Relaxed structures: amorphous B73H17N10 at 2.525 g/cm³

A learned potential made each cell by melting and quenching, and DFT then relaxed it at 0 K.

A cell of the glass, at a fixed density (B82H19N11), relaxed in r2SCAN+rVV10:
112
Lattice="8.8658 0 0 0 8.8658 0 0 0 8.8658" pbc="T T T"
H 0.862 5.154 0.045
H 6.444 8.166 0.138
B 6.456 1.518 0.202
N 2.134 6.789 0.2
B 0.337 0.267 0.272
B 7.796 4.242 0.44
H 1.461 7.534 0.393
B 0.642 1.893 0.636
B 5.223 2.701 0.64
B 4.608 1.142 0.678
B 2.813 3.95 0.889
N 3.741 5.096 0.909
H 7.348 5.561 0.853
B 1.829 0.629 0.97
B 7.879 1.162 1.047
B 6.302 6.294 0.994
N 6.679 7.766 1.057
H 0.168 6.59 1.178
B 2.704 6.128 1.276
B 3.482 0.035 1.393
H 3.869 7.776 1.513
B 8.061 8.364 1.467
H 5.99 8.215 1.667
N 8.283 3.907 1.833
H 0.399 4.203 1.768
N 5.387 3.462 1.928
B 8.542 2.401 1.985
H 6.37 3.659 2.041
N 8.851 7.15 2.01
B 1.429 1.987 2.24
B 4.601 4.769 2.154
B 2.357 3.394 2.319
N 5.598 5.927 2.307
B 4.349 1.094 2.47
B 2.113 0.212 2.611
N 2.192 6.207 2.575
H 5.016 6.728 2.597
B 7.727 1.004 2.731
B 1.287 7.331 2.766
H 1.384 3.955 2.921
B 5.045 2.53 3.047
B 7.916 4.609 3.145
H 4.948 0.22 3.179
B 8.281 6.3 3.166
B 5.988 1.171 3.3
B 3.241 2.252 3.325
B 3.547 4.134 3.28
B 2.06 5.012 3.436
B 6.62 5.744 3.437
H 4.196 7.615 3.483
B 0.186 2.157 3.599
B 1.637 1.268 3.851
B 7.109 8.849 3.994
B 1.301 8.355 4.105
B 8.766 0.624 4.216
B 0.537 5.099 4.206
B 7.266 7.174 4.195
B 8.426 3.671 4.444
B 6.751 4.266 4.384
B 4.038 3.088 4.624
B 0.189 6.89 4.569
B 4.035 7.738 4.644
B 5.792 2.813 4.657
H 4.067 5.456 4.69
B 3.108 4.618 4.779
B 6.089 0.985 4.993
B 2.764 1.84 5.021
B 6.42 5.972 5.18
B 2.457 7.866 5.229
B 8.65 2.137 5.371
B 3.432 6.332 5.37
B 7.724 0.582 5.497
B 5.054 8.623 5.495
B 3.408 0.391 5.638
B 0.385 4.2 5.819
B 7.769 6.827 5.838
B 6.923 2.071 5.948
B 2.846 3.396 5.923
B 5.077 6.802 5.9
B 0.671 6.117 6.116
B 1.106 2.69 6.379
B 4.972 0.972 6.499
H 6.363 4.416 6.469
B 2.183 6.746 6.487
H 7.945 4.377 6.562
H 1.237 0.224 6.724
B 7.589 8.36 6.747
B 4.454 2.571 6.793
B 6.216 3.334 6.916
B 2.403 8.524 6.922
B 3.632 5.989 7.016
B 5.643 8.238 7.005
B 8.756 5.091 7.136
B 3.414 4.168 7.358
B 8.509 7.116 7.402
B 0.277 8.735 7.526
B 6.396 0.707 7.558
B 7.34 2.111 7.634
B 0.132 1.68 7.71
B 4.757 7.078 7.776
H 6.335 5.779 7.86
B 4.983 3.519 8.029
B 2.994 7.276 7.986
B 1.069 3.08 8.24
N 2.548 3.454 8.448
B 4.459 5.1 8.443
H 8.075 6.662 8.402
B 3.709 2.3 8.473
N 0.2 4.489 8.471
N 5.615 6.037 8.542
B 3.186 0.587 8.607
B 6.607 3.281 8.595

A cell of the glass, at a fixed density (B83H19N12), relaxed in r2SCAN+rVV10:
114
Lattice="8.9345 0 0 0 8.9345 0 0 0 8.9345" pbc="T T T"
B 1.698 1.956 0.004
B 6.179 4.199 0.002
B 0.787 8.38 0.095
B 7.613 5.53 0.162
B 4.747 8.857 0.287
B 0.552 3.165 0.438
B 7.324 7.29 0.525
B 1.535 4.641 0.641
B 2.483 3.272 0.713
B 1.878 0.587 0.826
B 6.758 1.575 0.885
N 4.748 6.217 0.932
H 3.817 6.634 0.924
N 8.426 8.276 0.921
B 5.67 7.418 1.007
B 2.282 8.03 1.01
B 6.746 3.158 1.173
B 8.317 2.392 1.416
H 4.584 2.537 1.487
B 6.626 4.782 1.592
H 1.558 5.377 1.583
B 7.863 0.578 1.677
H 8.883 7.791 1.701
B 7.581 6.122 1.825
N 5.108 8.513 1.835
B 3.433 3.029 2.061
H 3.064 4.984 2.076
B 5.639 2.372 2.174
B 5.043 5.39 2.167
H 8.729 6.222 2.181
B 6.135 0.615 2.274
B 1.729 1.176 2.403
N 2.729 7.514 2.367
N 3.833 4.457 2.494
H 0.461 4.681 2.458
H 2.45 6.545 2.5
B 0.057 1.422 2.648
H 1.542 3.53 2.816
B 6.907 3.656 2.829
N 2.888 1.995 2.991
B 4.196 7.804 2.953
B 8.546 2.964 3.15
B 6.557 5.511 3.099
N 0.71 3.997 3.174
H 7.703 7.28 3.179
H 1.502 0.367 3.311
B 7.546 0.381 3.418
B 5.402 1.467 3.54
B 3.838 1.143 3.592
B 2.172 8.313 3.556
B 5.038 6.484 3.654
B 3.947 4.809 3.909
B 5.791 2.977 3.982
N 7.57 7.908 4.002
N 3.525 8.757 4.137
N 1.097 7.658 4.245
B 8.363 1.653 4.272
B 7.455 3.082 4.411
B 1.086 4.726 4.417
B 6.711 1.53 4.591
B 6.292 7.266 4.609
B 1.373 6.38 4.715
B 2.587 5.303 4.785
B 7.089 5.467 4.775
H 1.368 1.129 4.878
H 3.195 2.594 4.874
B 8.749 7.535 4.879
B 4.764 3.886 5.07
B 4.226 5.81 5.091
N 0.486 1.395 5.319
B 8.795 5.621 5.346
H 6.715 6.449 5.494
B 4.071 8.86 5.583
N 3.741 2.86 5.706
B 7.589 4.091 5.703
B 5.772 0.829 5.758
H 0.256 0.566 5.882
B 1.182 4.063 5.923
B 5.602 8.083 5.907
B 6.011 4.575 5.973
B 2.812 6.353 6.013
B 4.336 1.566 6.325
B 0.868 2.502 6.312
B 4.215 7.18 6.312
B 8.837 6.931 6.524
B 2.674 3.286 6.698
B 2.311 4.97 6.827
H 7.597 7.084 6.807
H 7.807 0.129 6.854
B 3.067 0.584 6.995
B 0.539 5.222 7.014
B 6.669 0.269 7.078
B 5.9 1.892 7.135
B 6.709 3.506 7.124
B 2.674 7.852 7.071
B 8.687 3.636 7.155
B 2.003 1.82 7.31
B 5.326 6.618 7.439
B 0.989 7.822 7.385
B 6.137 5.179 7.661
H 0.584 0.034 7.802
B 0.366 2.169 7.902
B 7.055 6.67 7.855
H 8.458 1.364 7.999
B 4.38 1.481 8.095
B 3.166 2.642 8.294
B 1.708 5.612 8.251
B 3.118 4.452 8.394
B 6.108 8.024 8.358
B 5.998 0.91 8.532
B 0.116 4.795 8.594
B 4.672 5.264 8.625
B 1.978 7.166 8.592
B 3.257 8.597 8.614

A cell of the glass, at a fixed density (B83H20N11), relaxed in r2SCAN+rVV10:
114
Lattice="8.8986 0 0 0 8.8986 0 0 0 8.8986" pbc="T T T"
B 1.107 4.32 0.029
H 2.877 3.151 0.059
B 5.111 0.057 0.21
B 6.686 6.039 0.168
N 1.892 3.014 0.288
N 4.15 4.772 0.327
B 3.198 5.929 0.416
B 4.156 7.438 0.61
B 6.297 7.672 0.633
H 8.165 3.684 0.744
B 5.176 5.889 0.769
B 4.837 1.679 0.864
H 4.181 3.976 0.964
B 1.634 5.823 1.034
B 0.196 6.864 1.142
B 7.99 0.726 1.406
B 6.406 1.896 1.389
H 1.314 4.69 1.428
B 0.783 8.48 1.427
H 6.658 4.113 1.546
B 2.109 0.639 1.69
B 1.909 2.292 1.668
B 6.435 5.263 1.725
H 3.639 7.906 1.677
B 7.533 6.696 1.778
B 3.556 1.617 2.005
H 8.864 3.885 1.973
B 2.999 6.628 1.951
B 6.993 8.371 2.042
B 0.536 1.135 2.212
H 3.224 3.999 2.381
B 1.396 7.032 2.367
N 6.453 2.277 2.802
B 2.843 3.006 2.919
B 5.229 5.431 2.967
B 1.45 8.787 3.038
B 8.834 3.608 3.089
N 3.949 6.24 3.108
H 5.469 3.384 3.225
B 3.107 0.13 3.338
B 6.997 5.794 3.273
B 7.38 7.499 3.374
B 4.306 7.717 3.432
B 5.849 8.531 3.362
B 5.547 1.37 3.517
B 3.807 1.713 3.648
B 0.168 1.927 3.61
B 7.511 2.742 3.652
B 1.392 3.104 3.827
N 5.051 4.172 3.792
B 1.466 6.111 3.903
H 5.973 6.16 3.863
B 7.759 4.482 4.104
B 0.892 7.675 4.078
B 3.026 5.568 4.239
B 3.645 3.879 4.263
B 0.605 4.608 4.292
H 0.394 5.883 4.414
N 8.343 7.849 4.566
B 6.048 0.502 4.849
B 5.286 7.843 4.83
B 3.491 8.035 4.888
B 3.118 0.816 4.978
B 4.672 1.656 5.045
B 8.102 1.743 4.989
B 1.003 2.013 5.158
B 5.667 4.169 5.171
H 8.253 7.075 5.221
B 7.258 3.264 5.324
B 2.382 6.836 5.253
B 7.782 0.143 5.445
B 1.299 3.642 5.55
H 5.852 5.215 5.572
H 6.86 6.478 5.623
B 8.52 4.434 5.73
B 4.579 0.168 5.774
B 4.34 3.147 5.88
B 2.877 4.125 5.851
N 6.133 7.13 5.87
B 1.888 0.918 6.254
B 8.681 2.832 6.253
H 1.513 8.579 6.348
B 0.082 1.083 6.408
H 5.391 6.478 6.446
B 3.149 5.628 6.474
B 6.533 8.411 6.509
B 5.97 3.199 6.557
B 5.045 1.849 6.802
H 3.47 3.262 6.783
N 8.176 5.419 6.789
B 1.875 6.757 6.918
B 0.385 6.182 7.047
N 4.465 5.884 7.095
B 8.108 8.698 7.192
B 5.167 0.206 7.332
H 8.735 7.662 7.258
H 4.327 6.778 7.575
B 2.154 8.279 7.563
B 2.687 0.932 7.835
B 8.563 2.574 7.927
N 6.179 3.943 7.872
B 3.794 8.471 8.046
B 7.485 4.894 8.082
B 5.133 5.012 8.117
B 4.26 1.383 8.237
B 1.842 5.65 8.184
B 6.659 8.844 8.199
B 8.865 0.954 8.35
B 1.402 1.875 8.317
B 6.056 2.632 8.69
N 8.565 3.915 8.729
B 7.354 1.517 8.832
B 1.447 0.229 8.851
H 0.016 7.12 8.887

A cell of the glass, at a fixed density (B82H19N11), relaxed in r2SCAN+rVV10:
112
Lattice="8.8658 0 0 0 8.8658 0 0 0 8.8658" pbc="T T T"
B 1.019 1.588 0.03
H 4.96 2.763 0.063
B 8.688 4.182 0.096
H 5.658 6.295 0.085
B 2.23 7.925 0.217
B 0.699 5.671 0.254
H 7.252 6.109 0.255
H 6.709 3.077 0.505
B 6.422 8.143 0.554
B 0.661 8.774 0.764
B 2.219 0.703 0.933
B 7.875 5.427 0.948
B 3.261 6.665 0.863
B 0.126 2.673 1.002
N 2.96 3.478 0.955
B 4.54 3.125 1.115
B 7.521 3.648 1.108
B 7.706 0.57 1.155
B 5.336 4.715 1.196
B 4.923 0.129 1.25
B 1.826 2.5 1.312
B 2.928 4.94 1.532
B 1.702 6.1 1.467
B 4.581 6.068 1.99
B 5.916 7.535 1.967
B 4.148 7.687 2.053
B 6.373 0.541 2.214
B 4.828 1.678 2.247
B 6.751 4.758 2.158
B 1.629 8.675 2.41
B 8.786 8.739 2.4
B 7.642 6.111 2.514
B 2.296 1.372 2.577
B 5.452 3.379 2.587
B 0.89 2.564 2.712
B 7.3 3.345 2.829
B 7.268 7.861 2.943
B 2.045 5.263 2.954
B 1.469 6.919 2.971
N 3.59 1.724 3.112
B 3.739 5.227 3.216
B 0.829 0.95 3.438
B 6.439 1.935 3.383
B 8.686 7.093 3.379
B 2.959 7.902 3.398
B 8.263 1.977 3.507
N 4.482 3.963 3.619
B 4.245 6.815 3.563
B 1.577 3.89 3.678
B 7.479 4.88 3.702
B 8.775 3.555 3.862
B 3.474 2.841 4
B 2.678 6.372 4.153
H 3.115 8.722 4.236
H 5.143 7.079 4.285
H 5.082 4.244 4.387
B 7.617 7.756 4.62
H 7.635 0.143 4.84
N 6.907 5.037 5.025
H 6.599 7.237 4.975
H 5.355 8.799 4.974
B 0.864 1.022 5.118
B 6.072 1.996 5.1
B 2.421 3.593 5.219
B 0.196 7.12 5.187
B 8.609 2.512 5.274
B 0.769 4.107 5.265
H 4.914 5.808 5.269
N 5.304 0.707 5.637
B 7.553 6.192 5.73
B 1.858 6.709 5.689
B 3.789 2.782 5.801
B 8.5 8.776 5.83
B 3.86 1.14 5.891
B 1.299 2.525 5.949
N 5.259 3.102 5.874
B 6.565 3.926 5.915
H 4.055 7.797 5.931
B 1.241 8.356 5.888
N 7.323 2.57 5.989
B 0.45 5.62 5.986
N 4.533 5.611 6.193
B 3.409 4.589 6.282
B 2.216 0.849 6.386
B 3.655 6.879 6.538
H 5.405 2.726 6.832
B 5.964 0.454 7.015
H 0.928 2.924 7.135
H 6.514 4.367 7.146
N 6.824 6.483 7.055
B 7.658 0.276 7.165
B 5.751 5.423 7.193
B 7.095 1.84 7.349
B 1.98 7.615 7.272
B 3.354 1.662 7.459
B 0.845 6.145 7.47
B 1.761 2.069 7.562
N 3.149 4.558 7.683
H 7.507 6.117 7.738
B 6.594 7.886 7.661
H 8.441 3.933 7.825
H 6.414 2.442 8.111
H 1.472 5.232 8.154
B 3.613 7.464 8.157
B 2.886 3.33 8.319
B 5.121 8.557 8.323
B 3.82 5.675 8.441
B 8.252 1.304 8.567
N 5.276 5.396 8.614
B 0.625 7.396 8.554
B 8.028 8.402 8.642
B 3.695 0.523 8.769

A cell of the glass, at a fixed density (B82H19N11), relaxed in r2SCAN+rVV10:
112
Lattice="8.8658 0 0 0 8.8658 0 0 0 8.8658" pbc="T T T"
B 1.011 0.189 0.025
B 3.327 1.193 0.04
N 2.824 5.059 0.128
N 2.562 2.507 0.153
B 5.144 3.776 0.3
B 1.182 5.03 0.287
B 1.95 7.435 0.265
B 8.148 0.134 0.363
B 4.981 1.033 0.374
B 0.193 1.57 0.789
N 0.846 6.489 0.779
B 5.887 2.352 0.854
B 5.698 5.485 0.892
B 5.399 8.349 0.926
B 8.206 6.909 0.982
B 4.035 4.619 1.107
B 1.461 2.686 1.225
B 7.367 2.81 1.341
B 3.347 7.505 1.293
B 2.238 8.73 1.312
N 0.928 4.066 1.41
B 3.836 0.416 1.528
B 7.323 5.492 1.55
B 4.837 6.889 1.589
H 1.207 6.46 1.727
B 8.3 4.176 1.939
B 7.593 8.433 1.854
B 0.891 1.583 2.443
B 6.343 2.113 2.487
H 3.148 3.369 2.477
N 3.614 4.285 2.502
B 6.047 7.882 2.492
B 6.062 6.044 2.559
B 7.53 6.895 2.576
H 2.88 4.982 2.724
B 1.503 0.016 2.82
B 1.058 4.427 2.822
B 7.619 2.898 2.946
B 8.729 0.331 3.137
B 6.878 0.609 3.181
B 3.779 0.697 3.249
H 0.856 6.526 3.205
N 1.474 5.722 3.308
H 3.328 6.814 3.397
B 1.451 2.809 3.548
H 4.875 1.206 3.648
H 8.124 6.814 3.601
B 8.756 3.733 3.735
B 5.927 3.295 3.775
B 4.42 4.214 3.777
B 5.825 5.066 3.827
B 5.379 8.856 3.792
B 8.851 2.051 3.9
B 2.505 0.294 4.308
H 1.618 5.663 4.307
B 0.86 8.467 4.334
B 2.846 2.016 4.418
N 3.63 6.834 4.379
B 8.238 0.685 4.719
B 4.513 5.667 4.695
B 4.03 8.241 4.688
H 8.412 5.501 4.775
H 7.278 7.326 4.824
B 6.473 0.806 4.911
N 8.297 4.496 4.915
H 2.792 6.704 4.948
H 0.813 7.405 4.876
B 4.179 2.855 5.015
B 6.806 4.153 5.08
H 2.46 4.69 5.083
B 5.898 2.341 5.174
B 3.567 4.44 5.244
B 1.383 2.566 5.263
B 5.989 5.764 5.397
B 5.601 8.39 5.44
N 6.553 7.153 5.525
H 1.468 3.682 5.625
B 2.187 1.113 5.767
H 8.841 4.271 5.754
H 1.45 5.628 6.041
B 8.404 0.666 6.427
H 7.056 7.261 6.411
B 4.691 5.356 6.5
B 4.964 2.384 6.609
B 6.528 3.092 6.601
B 6.443 4.771 6.646
B 1.357 6.67 6.612
B 4.286 8.344 6.632
B 0.609 2.028 6.703
B 3.878 3.732 6.661
H 7.566 5.258 6.661
B 2.927 0.372 7.171
B 1.208 0.552 7.233
B 7.733 2.147 7.156
H 2.781 3.642 7.172
N 0.062 6.901 7.184
B 2.741 7.473 7.226
B 4.344 6.737 7.386
B 4.459 1.041 7.52
B 5.293 3.854 7.524
B 8.168 5.684 7.729
B 8.755 8.305 7.653
B 7.255 0.453 7.761
B 0.027 3.128 7.926
N 0.278 4.541 8.031
B 5.67 8.684 8.019
B 1.289 1.963 8.329
B 3.213 6.45 8.54
B 3.388 3.738 8.551
B 5.478 6.973 8.739
B 7.556 1.88 8.833
B 7.036 6.156 8.846

A cell of the glass, at a fixed density (B83H19N12), relaxed in r2SCAN+rVV10:
114
Lattice="8.9345 0 0 0 8.9345 0 0 0 8.9345" pbc="T T T"
B 8.716 0.868 0.221
N 1.68 2.729 0.213
B 4.222 0.556 0.293
B 0.562 6.717 0.278
H 4.519 1.695 0.352
B 3.255 6.309 0.354
H 0.445 4.444 0.502
B 7.066 1.342 0.671
N 2.556 5.038 0.743
B 4.883 6.755 0.745
B 7.884 7.138 0.704
B 2.132 7.718 0.759
B 7.738 8.763 0.988
B 1.074 5.398 1.121
B 5.837 5.329 1.195
B 0.362 8.064 1.31
H 3.103 4.498 1.43
B 3.142 0.032 1.518
B 4.793 8.335 1.503
B 1.408 2.415 1.713
H 4.457 3.185 1.683
B 3.506 7.281 1.719
B 6.779 6.522 1.765
H 7.971 3.118 1.935
H 1.167 1.181 1.996
B 7.076 0.632 2.224
H 5.1 4.968 2.202
H 8.498 5.028 2.352
N 0.572 5.116 2.517
B 2.407 1.118 2.569
B 8.79 2.578 2.587
N 4.012 3.497 2.553
B 6.012 8.264 2.625
H 4.617 1.323 2.747
B 2.703 2.852 2.801
H 6.952 3.227 2.884
B 1.025 3.707 2.908
B 6.222 5.226 2.895
H 3.265 5.551 2.919
N 3.285 6.571 2.978
B 0.608 7.931 2.954
B 6.724 6.882 3.39
B 8.067 1.291 3.501
N 6.412 3.809 3.537
B 0.667 6.263 3.523
B 6.347 0.942 3.592
N 5.041 1.595 3.639
H 4.069 6.828 3.613
B 2.086 7.155 3.633
B 4.962 3.136 3.677
B 8.247 7.265 3.947
B 1.641 0.027 3.957
B 2.475 1.769 4.114
B 0.349 2.811 4.172
B 1.935 3.414 4.242
B 5.46 7.625 4.338
B 8.834 8.895 4.279
H 4.687 5.425 4.389
B 5.713 5.989 4.502
B 4.001 1.043 4.657
B 7.284 0.902 4.941
B 1.673 6.048 4.939
B 7.028 3.772 4.957
B 4.172 8.422 4.956
N 4.453 3.397 5.132
H 3.862 4.241 5.125
B 8.921 6.225 5.085
N 2.233 4.639 5.177
B 2.33 7.785 5.167
B 5.98 8.61 5.538
B 3.52 2.271 5.629
B 8.543 3.27 5.57
B 8.501 7.858 5.619
B 8.158 4.945 5.691
B 1.097 8.927 5.674
B 6.536 5.126 5.835
H 3.44 7.72 5.782
B 7.19 2.289 6.004
B 5.901 6.864 5.969
B 5.587 3.569 6.106
B 1.048 7.128 6.142
H 4.009 5.89 6.295
B 4.66 0.751 6.36
B 2.054 4.014 6.447
B 6.594 0.773 6.55
N 2.415 2.573 6.555
B 1.414 1.487 6.715
B 7.201 8.007 6.725
N 4.783 6.189 6.892
B 8.85 4.261 7.047
B 5.741 2.064 7.102
B 8.498 2.635 7.132
B 5.613 4.952 7.258
B 7.435 5.308 7.394
N 1.327 4.756 7.503
B 1.167 6.419 7.612
B 4.009 8.703 7.685
B 5.062 3.44 7.843
H 0.396 8.526 7.783
B 8.131 6.73 7.987
B 4.269 6.974 8.03
B 1.132 0.424 8.143
H 3.906 3.447 8.076
B 2.592 7.332 8.098
B 0.688 1.963 8.24
B 7.74 3.835 8.368
B 6.976 8.132 8.44
B 2.629 0.036 8.688
B 6.354 2.619 8.669
B 5.307 8.17 8.738
B 6.147 4.361 8.807
H 2.612 2.375 8.896
B 8.102 2.412 8.857
B 1.63 4.205 8.863
